Relaxed structures: I4/mmm ZrH2(101) on P4/mmm Sr2Nb5O9(001)

5 cells of ZrH2(101) on 3 of Sr2Nb5O9(001), with [10-1] along [110]; the film is strained by +3.4% and +0.1% in the plane and −1.3% along its normal. The learned potential PET-MAD placed the film on the substrate, for up to three pairs of terminations. DFT then relaxed up to 6 Å on each side of the interface, with the rest of the substrate held and the rest of the film rigid, and the same atoms of each slab alone.

The interface (40 H, 15 Nb, 27 O, 6 Sr and 20 Zr atoms), relaxed in r2SCAN+rVV10:
108
Lattice="4.14 4.14 0 -8.28 4.14 0 0 0 34.56" pbc="T T F"
O -2.095 2.054 6.541
O 2.045 2.054 6.541
O -2.095 6.194 6.541
Sr -8.263 4.144 6.878
Sr -4.123 4.144 6.878
Sr 0.017 4.144 6.878
Nb -2.069 2.069 8.49
O -0.003 2.071 8.488
O -6.205 4.136 8.487
O -2.065 4.136 8.487
O 2.075 4.136 8.487
Nb -6.209 6.209 8.49
O -4.143 6.211 8.488
Nb -2.069 6.209 8.49
O -0.003 6.211 8.488
O -2.079 2.063 10.444
O 2.061 2.064 10.444
O -2.079 6.204 10.444
Sr -8.275 4.143 10.672
Sr -4.135 4.143 10.672
Sr 0.005 4.143 10.672
O -6.205 4.142 12.322
O -4.134 2.071 12.355
O -0.002 2.06 12.385
O -2.06 4.136 12.401
O 2.061 4.136 12.414
O -4.142 6.215 12.401
Nb -2.069 6.209 12.548
Nb -2.064 2.06 12.558
Nb 2.066 2.074 12.553
Nb -6.211 4.135 14.472
O -4.131 4.146 14.483
O 0.001 4.134 14.52
Nb -0.006 6.207 14.508
O -4.147 8.268 14.507
Nb 0.002 2.059 14.55
Nb -2.067 4.138 14.555
Nb 2.063 4.145 14.584
Nb -4.141 6.204 14.554
O -6.141 4.128 16.493
O 0.022 1.901 16.614
Nb -2.062 2.074 16.618
O -4.146 2.219 16.558
Nb -6.205 6.194 16.616
Nb -2.065 6.208 16.554
O -1.95 4.138 16.662
O 1.913 4.148 16.681
O -4.129 6.235 16.677
H -3.677 4.358 18.439
H -1.344 1.899 18.514
H 2.129 2.53 18.524
H -0.296 5.148 18.509
H -6.964 3.543 18.552
Zr -1.769 3.907 19.001
Zr 1.563 4.5 19.015
Zr -4.145 6.262 18.994
Zr 0.613 1.27 19.1
Zr -4.95 2.949 19.05
H -3.094 2.342 19.726
H 0.1 3.192 19.676
H 3.445 3.967 19.682
H -5.65 4.861 19.708
H -2.285 5.749 19.755
H 0.684 1.228 21.128
H -5.118 2.897 21.105
H -1.8 3.724 21.099
H 1.503 4.537 21.101
H -4.281 6.208 21.103
Zr -3.2 2.316 21.778
Zr 0.106 3.154 21.798
Zr 3.429 3.977 21.796
Zr -5.671 4.812 21.796
Zr -2.375 5.629 21.782
H -1.317 1.72 22.424
H 1.997 2.554 22.423
H -3.8 4.196 22.426
H -0.487 5.035 22.427
H -2.967 7.519 22.428
H -3.409 2.121 23.827
H -0.097 2.949 23.827
H 3.215 3.777 23.827
H -5.893 4.605 23.827
H -2.581 5.433 23.827
Zr -1.511 1.536 24.476
Zr 1.801 2.364 24.476
Zr -3.995 4.02 24.476
Zr -0.683 4.848 24.476
Zr -3.167 7.332 24.476
H 0.38 0.939 25.191
H -2.104 3.423 25.191
H 1.208 4.251 25.191
H -4.588 5.907 25.191
H -1.276 6.735 25.191
H -1.69 1.345 26.59
H 1.622 2.174 26.59
H -4.174 3.83 26.59
H -0.862 4.657 26.59
H -3.346 7.142 26.59
Zr 0.2 0.749 27.202
Zr -2.284 3.233 27.202
Zr 1.028 4.061 27.202
Zr -4.768 5.717 27.202
Zr -1.456 6.545 27.202
H -3.674 1.848 28.014
H -0.361 2.676 28.014
H 2.951 3.504 28.014
H -6.157 4.332 28.014
H -2.845 5.16 28.014

The strained slab of I4/mmm ZrH2(101) alone (40 H and 20 Zr atoms), relaxed in r2SCAN+rVV10:
60
Lattice="4.14 4.14 0 -8.28 4.14 0 0 0 23.04" pbc="T T F"
H -0.889 2.186 6.678
H 2.423 3.014 6.678
H -6.685 3.842 6.678
H -3.373 4.67 6.678
H -0.061 5.498 6.678
Zr 1.04 1.632 7.499
Zr -4.756 3.289 7.5
Zr -1.444 4.117 7.5
Zr 1.868 4.944 7.5
Zr -3.928 6.601 7.499
H -0.388 0.205 8.075
H -2.872 2.689 8.075
H 0.44 3.517 8.075
H -5.356 5.173 8.075
H -2.044 6.001 8.075
H 0.836 1.411 9.491
H -4.96 3.067 9.492
H -1.648 3.895 9.492
H 1.664 4.723 9.491
H -4.133 6.379 9.492
Zr -3.083 2.456 10.185
Zr 0.229 3.284 10.185
Zr 3.541 4.112 10.185
Zr -5.567 4.94 10.185
Zr -2.255 5.768 10.185
H -1.193 1.859 10.826
H 2.119 2.687 10.826
H -6.989 3.515 10.826
H -3.677 4.343 10.826
H -0.365 5.171 10.826
H -3.294 2.228 12.216
H 0.018 3.056 12.216
H 3.33 3.884 12.216
H -5.778 4.712 12.216
H -2.466 5.54 12.216
Zr -1.396 1.642 12.866
Zr 1.916 2.47 12.866
Zr -3.88 4.126 12.866
Zr -0.568 4.954 12.866
Zr -3.052 7.438 12.866
H 0.495 1.046 13.58
H -5.301 2.702 13.58
H -1.989 3.53 13.58
H 1.323 4.358 13.58
H -4.473 6.014 13.58
H -1.575 1.452 14.979
H 1.737 2.28 14.979
H -4.059 3.936 14.979
H -0.747 4.764 14.979
H -3.231 7.248 14.979
Zr 0.315 0.856 15.592
Zr -2.169 3.34 15.592
Zr 1.143 4.168 15.592
Zr -4.653 5.824 15.592
Zr -1.341 6.652 15.592
H -3.559 1.954 16.403
H -0.247 2.782 16.403
H 3.065 3.61 16.403
H -6.043 4.438 16.403
H -2.731 5.266 16.403

The interface (40 H, 15 Nb, 27 O, 6 Sr and 20 Zr atoms), relaxed in r2SCAN+rVV10:
108
Lattice="4.14 4.14 0 -8.28 4.14 0 0 0 35.84" pbc="T T F"
O -4.139 2.073 7.116
O 0.001 2.073 7.116
O -6.215 4.143 7.114
O -2.075 4.143 7.114
O 2.065 4.143 7.114
O -4.139 6.213 7.116
Nb -2.065 2.077 7.235
Nb 2.075 2.077 7.235
Nb -2.065 6.217 7.235
Nb -4.139 2.069 9.173
Nb 0.001 2.069 9.173
Nb -6.207 4.134 9.174
Nb -2.067 4.134 9.174
Nb 2.073 4.134 9.174
Nb -4.139 6.209 9.173
O -8.279 4.139 9.297
O -4.139 4.139 9.297
O 0.001 4.139 9.297
Nb -2.068 2.071 11.214
Nb -6.208 6.211 11.214
Nb -2.068 6.211 11.214
O -4.14 2.07 11.364
O 0 2.07 11.364
O -6.21 4.14 11.364
O -2.07 4.14 11.364
O 2.07 4.14 11.364
O -4.14 6.21 11.364
Sr -8.275 4.144 13.064
Sr -4.139 4.143 13.069
Sr 0.004 4.14 13.068
O 2.09 2.092 13.231
O -2.165 2.173 13.349
O -1.968 6.118 13.349
O 0.026 2.128 15.075
Nb 2.095 2.098 15.132
O 2.08 4.148 15.117
O -6.154 4.168 15.076
O -4.135 6.223 15.117
Nb -2.06 2.103 15.307
Nb -2.039 6.222 15.307
O -4.121 2.085 15.502
O -2.058 4.162 15.498
Sr 0.064 0.067 16.674
Sr 0.165 4.015 16.886
Sr -4.263 4.312 16.886
O 2.029 2.032 17.139
O -1.682 1.76 17.219
O -2.389 6.596 17.219
H 3.487 3.489 18.875
H 0.081 2.769 19.02
H -5.513 4.222 19.019
H -3.381 1.887 19.067
H -2.254 4.9 19.07
Zr 2.044 2.046 19.402
Zr -1.343 1.293 19.492
Zr -2.85 6.935 19.491
Zr -3.701 3.786 20.039
Zr -0.352 4.581 20.04
H 0.624 0.627 20.214
H 1.564 3.928 20.341
H -4.352 5.703 20.34
H -1.798 3.112 20.433
H -1.03 6.482 20.434
H -1.333 1.12 21.683
H 1.969 1.972 21.651
H -3.027 6.952 21.683
H -3.89 3.603 21.977
H -0.539 4.396 21.977
Zr 0.566 0.571 22.371
Zr -1.954 2.968 22.52
Zr 1.415 3.842 22.462
Zr -4.441 5.557 22.459
Zr -1.176 6.328 22.52
H -0.028 2.411 23.096
H 3.299 3.298 23.064
H -5.873 4.113 23.094
H -2.571 4.885 23.134
H 0.745 5.711 23.136
H 0.324 0.323 24.507
H -2.16 2.807 24.507
H 1.152 3.635 24.507
H -4.644 5.291 24.507
H -1.332 6.119 24.507
Zr -0.262 2.221 25.156
Zr 3.05 3.049 25.156
Zr -6.058 3.877 25.156
Zr -2.746 4.705 25.156
Zr 0.566 5.533 25.156
H -4.168 3.281 25.871
H -0.856 4.109 25.871
H 2.456 4.937 25.871
H -6.652 5.765 25.871
H -3.34 6.593 25.871
H -0.441 2.031 27.269
H -6.237 3.687 27.269
H -2.925 4.515 27.269
H 0.387 5.343 27.269
H -5.409 6.999 27.269
Zr -4.347 3.09 27.882
Zr -1.035 3.918 27.882
Zr 2.277 4.747 27.882
Zr -6.831 5.574 27.882
Zr -3.519 6.402 27.882
H -2.425 2.533 28.694
H 0.887 3.361 28.694
H -8.221 4.189 28.694
H -4.909 5.017 28.694
H -1.597 5.845 28.694
